Relaxed crystal structures

Sr3Ir2O9 (R-3c), relaxed in r2SCAN:
{"group": "R-3c", "cell": {"a": 9.658, "c": 13.531}, "sites": [["Sr", "18e", 0.3347, 0, 0.25], ["Ir", "12c", 0, 0, 0.1472], ["O", "18e", 0.8452, 0, 0.25], ["O", "36f", 0.0022, 0.1707, 0.416]]}

Ba3Co2O9 (R-3c), relaxed in r2SCAN:
{"group": "R-3c", "cell": {"a": 9.8, "c": 13.595}, "sites": [["Ba", "18e", 0.335, 0, 0.25], ["Co", "12c", 0, 0, 0.1518], ["O", "18e", 0.8557, 0, 0.25], ["O", "36f", 0.0006, 0.1557, 0.408]]}

Ca3Ir2O9 (R-3c), relaxed in r2SCAN:
{"group": "R-3c", "cell": {"a": 9.391, "c": 13.116}, "sites": [["Ca", "18e", 0.3289, 0, 0.25], ["Ir", "12c", 0, 0, 0.1444], ["O", "18e", 0.8411, 0, 0.25], ["O", "36f", 0.0063, 0.1785, 0.4184]]}

Ra3Ir2O9 (R-3c), relaxed in r2SCAN:
{"group": "R-3c", "cell": {"a": 10.262, "c": 14.297}, "sites": [["Ra", "18e", 0.3368, 0, 0.25], ["Ir", "12c", 0, 0, 0.1514], ["O", "18e", 0.8553, 0, 0.25], ["O", "36f", 0.0012, 0.1597, 0.4107]]}
